Relaxed structures: Pnma NaMgF3(010) on Pbca HfO2(010)

1 cell of NaMgF3(010) on 1 of HfO2(010), with [001] along [100]; the film is strained by −4.2% and −4.4% in the plane and +3.3% along its normal. The learned potential PET-MAD placed the film on the substrate, for up to three pairs of terminations. DFT then relaxed up to 6 Å on each side of the interface, with the rest of the substrate held and the rest of the film rigid, and the same atoms of each slab alone.

The interface (30 F, 16 Hf, 10 Mg, 10 Na and 32 O atoms), relaxed in r2SCAN+rVV10:
98
Lattice="5.037 0 0 0 5.2138 0 0 0 51.84" pbc="T T F"
O 2.057 3.417 6.613
O 4.573 4.408 6.616
Hf 3.691 2.945 7.622
Hf 1.172 4.876 7.621
O 2.486 1.197 8.429
O 5.004 1.41 8.43
O 0.038 3.901 9.042
O 2.557 3.921 9.042
Hf 3.79 0.232 9.877
Hf 1.271 2.375 9.877
O 0.634 0.657 10.82
O 3.152 1.951 10.821
O 0.655 3.249 11.636
O 3.173 4.573 11.635
Hf 3.807 2.79 12.576
Hf 1.288 5.031 12.576
O 5.025 1.242 13.49
O 2.506 1.365 13.49
O 2.531 3.849 13.959
O 0.012 3.972 13.959
Hf 3.749 0.183 14.873
Hf 1.23 2.424 14.873
O 1.856 0.645 15.807
O 4.375 1.962 15.807
O 1.856 3.252 16.626
O 4.375 4.569 16.626
Hf 3.749 2.79 17.56
Hf 1.23 5.031 17.56
O 2.531 1.242 18.474
O 0.012 1.365 18.474
O 5.025 3.849 18.943
O 2.506 3.972 18.943
Hf 3.807 0.183 19.857
Hf 1.288 2.424 19.857
O 0.665 0.642 20.791
O 3.183 1.965 20.791
O 0.655 3.26 21.611
O 3.174 4.562 21.611
Hf 3.804 2.807 22.548
Hf 1.286 5.014 22.548
O 0.044 1.288 23.417
O 2.562 1.32 23.416
O 2.502 3.81 23.964
O 5.021 4.012 23.963
Hf 3.724 0.25 24.83
Hf 1.204 2.358 24.833
O 1.934 0.739 25.733
O 4.45 1.87 25.734
F 1.234 3.436 26.798
F 3.756 4.386 26.794
Mg 1.997 0.014 27.534
Mg 4.51 2.588 27.539
F 0.549 1.078 28.169
F 3.063 1.527 28.18
F 2.187 4.667 29.442
Na 4.29 0.089 29.542
F 4.6 3.151 29.461
Na 1.784 2.457 29.611
F 0.446 0.996 31.087
F 2.996 1.56 31.534
Mg 4.564 2.657 31.47
F 1.203 3.455 31.479
Mg 1.964 5.149 31.471
F 3.619 4.252 31.876
Na 4.399 0.299 33.468
F 4.962 2.464 33.468
Na 2.078 2.906 33.469
F 1.513 5.068 33.469
F 2.927 1.598 35.02
F 3.548 4.204 35.02
Mg 4.497 2.604 35.419
Mg 1.979 5.21 35.419
F 0.408 1.002 35.815
F 1.03 3.61 35.818
F 2.442 0.138 37.369
Na 1.881 2.301 37.369
F 4.032 2.745 37.369
Na 4.593 4.909 37.369
F 0.407 1.002 38.923
F 1.03 3.61 38.919
Mg 4.497 2.605 39.319
Mg 1.977 5.211 39.32
F 2.926 1.598 39.72
F 3.547 4.204 39.719
Na 4.399 0.287 41.288
F 4.931 2.471 41.28
Na 2.077 2.893 41.291
F 1.542 5.075 41.28
F 2.896 1.629 42.91
F 3.578 4.235 42.91
Mg 4.515 2.603 43.245
Mg 1.963 5.209 43.244
F 0.356 0.952 43.572
F 1.085 3.557 43.572
Na 2.014 2.339 45.133
Na 4.462 4.947 45.134
F 2.264 0.108 45.231
F 4.211 2.715 45.231

The strained slab of Pnma NaMgF3(010) alone (30 F, 10 Mg and 10 Na atoms), relaxed in r2SCAN+rVV10:
50
Lattice="5.037 0 0 0 5.2138 0 0 0 32" pbc="T T F"
F 2.928 1.574 6.944
F 3.574 4.183 6.944
Mg 4.421 2.583 7.468
Mg 2.078 5.189 7.468
F 0.486 1.047 7.771
F 0.975 3.655 7.773
Na 1.841 2.311 9.323
Na 4.656 4.919 9.32
F 2.485 0.139 9.395
F 4.012 2.746 9.394
F 0.414 1 10.924
F 1.044 3.607 10.923
Mg 4.503 2.607 11.348
Mg 1.992 5.213 11.348
F 2.932 1.603 11.761
F 3.562 4.209 11.762
Na 4.408 0.301 13.309
F 4.971 2.466 13.309
Na 2.087 2.908 13.309
F 1.522 5.07 13.309
F 2.936 1.599 14.86
F 3.557 4.206 14.861
Mg 4.507 2.606 15.259
Mg 1.988 5.212 15.259
F 0.417 1.004 15.655
F 1.04 3.611 15.658
F 2.452 0.14 17.209
Na 1.89 2.303 17.209
F 4.042 2.747 17.209
Na 4.602 4.911 17.209
F 0.416 1.004 18.763
F 1.039 3.612 18.759
Mg 4.506 2.607 19.159
Mg 1.987 5.213 19.16
F 2.936 1.6 19.56
F 3.557 4.206 19.559
Na 4.408 0.289 21.128
F 4.94 2.473 21.12
Na 2.087 2.895 21.131
F 1.551 5.077 21.12
F 2.906 1.631 22.75
F 3.588 4.237 22.75
Mg 4.525 2.605 23.085
Mg 1.972 5.211 23.084
F 0.365 0.954 23.412
F 1.095 3.559 23.413
Na 2.024 2.341 24.973
Na 4.471 4.949 24.974
F 2.274 0.11 25.071
F 4.221 2.717 25.071

The interface (30 F, 16 Hf, 10 Mg, 10 Na and 32 O atoms), relaxed in r2SCAN+rVV10:
98
Lattice="5.037 0 0 0 5.2138 0 0 0 51.84" pbc="T T F"
O 2.057 3.417 6.57
O 4.573 4.408 6.573
Hf 3.691 2.945 7.578
Hf 1.172 4.876 7.577
O 2.486 1.197 8.386
O 5.004 1.41 8.386
O 0.038 3.901 8.999
O 2.557 3.921 8.998
Hf 3.79 0.232 9.834
Hf 1.271 2.375 9.834
O 0.634 0.657 10.776
O 3.152 1.951 10.778
O 0.655 3.249 11.592
O 3.173 4.573 11.592
Hf 3.807 2.79 12.533
Hf 1.288 5.031 12.533
O 5.025 1.242 13.447
O 2.506 1.365 13.447
O 2.531 3.849 13.916
O 0.012 3.972 13.916
Hf 3.749 0.183 14.83
Hf 1.23 2.424 14.83
O 1.856 0.645 15.764
O 4.375 1.962 15.764
O 1.856 3.252 16.583
O 4.375 4.569 16.583
Hf 3.749 2.79 17.517
Hf 1.23 5.031 17.517
O 2.531 1.242 18.431
O 0.012 1.365 18.431
O 5.025 3.849 18.9
O 2.506 3.972 18.9
Hf 3.807 0.183 19.814
Hf 1.288 2.424 19.814
O 0.672 0.639 20.743
O 3.193 1.969 20.739
O 0.656 3.258 21.57
O 3.173 4.563 21.57
Hf 3.798 2.809 22.501
Hf 1.281 5.012 22.503
O 2.543 1.325 23.346
O 0.023 1.284 23.355
O 2.516 3.824 23.944
O 5.032 3.997 23.941
Hf 3.727 0.262 24.78
Hf 1.205 2.345 24.781
O 2.138 0.924 25.766
O 4.662 1.674 25.785
F 1.359 3.236 26.84
F 3.914 4.601 26.847
Na 0.862 0.098 27.207
Na 3.385 2.5 27.211
F 2.1 1.059 28.668
F 4.631 1.626 28.946
Mg 1.156 2.702 28.921
Mg 3.623 5.208 28.934
F 2.806 3.551 29.032
F 0.238 4.314 29.287
F 3.29 0.02 30.95
Na 3.729 2.851 30.913
Na 1.072 0.287 30.953
F 1.434 2.488 30.952
F 4.58 1.653 32.535
F 0.164 4.259 32.535
Mg 3.632 0.051 32.934
Mg 1.114 2.659 32.934
F 2.061 1.057 33.33
F 2.683 3.665 33.333
F 4.096 0.194 34.884
Na 3.534 2.356 34.884
F 0.648 2.8 34.884
Na 1.209 4.964 34.884
F 2.06 1.058 36.438
F 2.683 3.666 36.434
Mg 3.631 0.052 36.835
Mg 1.113 2.66 36.834
F 4.58 1.653 37.235
F 0.164 4.26 37.234
Na 1.015 0.355 38.785
F 1.578 2.519 38.785
Na 3.731 2.962 38.786
F 3.166 5.123 38.786
F 4.571 1.661 40.343
F 0.173 4.267 40.341
Mg 3.634 0.052 40.741
Mg 1.113 2.66 40.74
F 2.057 1.053 41.163
F 2.688 3.661 41.168
F 4.123 0.185 42.699
F 0.621 2.792 42.699
Na 3.484 2.365 42.761
Na 1.261 4.974 42.761
F 2.128 1.093 44.341
F 2.616 3.701 44.334
Mg 3.725 0.024 44.612
Mg 1.022 2.632 44.613
F 4.58 1.609 45.161
F 0.163 4.214 45.166

The strained slab of Pnma NaMgF3(010) alone (30 F, 10 Mg and 10 Na atoms), relaxed in r2SCAN+rVV10:
50
Lattice="5.037 0 0 0 5.2138 0 0 0 32" pbc="T T F"
F 3.991 0.17 6.931
F 0.889 2.777 6.931
Na 3.734 2.396 7.025
Na 1.147 5.004 7.021
F 2.071 0.998 8.592
F 2.808 3.605 8.591
Mg 3.683 0.047 8.905
Mg 1.196 2.654 8.906
F 4.622 1.675 9.25
F 0.257 4.281 9.252
Na 1.085 0.338 10.866
F 1.614 2.523 10.878
Na 3.795 2.944 10.864
F 3.265 5.129 10.878
F 4.647 1.654 12.441
F 0.231 4.261 12.441
Mg 3.698 0.053 12.84
Mg 1.18 2.66 12.84
F 2.128 1.059 13.236
F 2.75 3.666 13.239
F 4.162 0.195 14.79
Na 3.6 2.358 14.79
F 0.715 2.802 14.79
Na 1.276 4.966 14.79
F 2.127 1.059 16.344
F 2.749 3.667 16.34
Mg 3.697 0.054 16.741
Mg 1.179 2.662 16.74
F 4.646 1.655 17.141
F 0.23 4.261 17.14
Na 1.081 0.356 18.691
F 1.645 2.521 18.691
Na 3.797 2.963 18.692
F 3.232 5.125 18.692
F 4.638 1.663 20.249
F 0.239 4.269 20.247
Mg 3.7 0.054 20.647
Mg 1.179 2.662 20.646
F 2.123 1.055 21.069
F 2.754 3.662 21.074
F 4.189 0.186 22.605
F 0.688 2.793 22.605
Na 3.551 2.367 22.667
Na 1.328 4.975 22.666
F 2.195 1.094 24.247
F 2.682 3.702 24.24
Mg 3.791 0.025 24.518
Mg 1.088 2.634 24.519
F 4.646 1.611 25.067
F 0.229 4.215 25.072
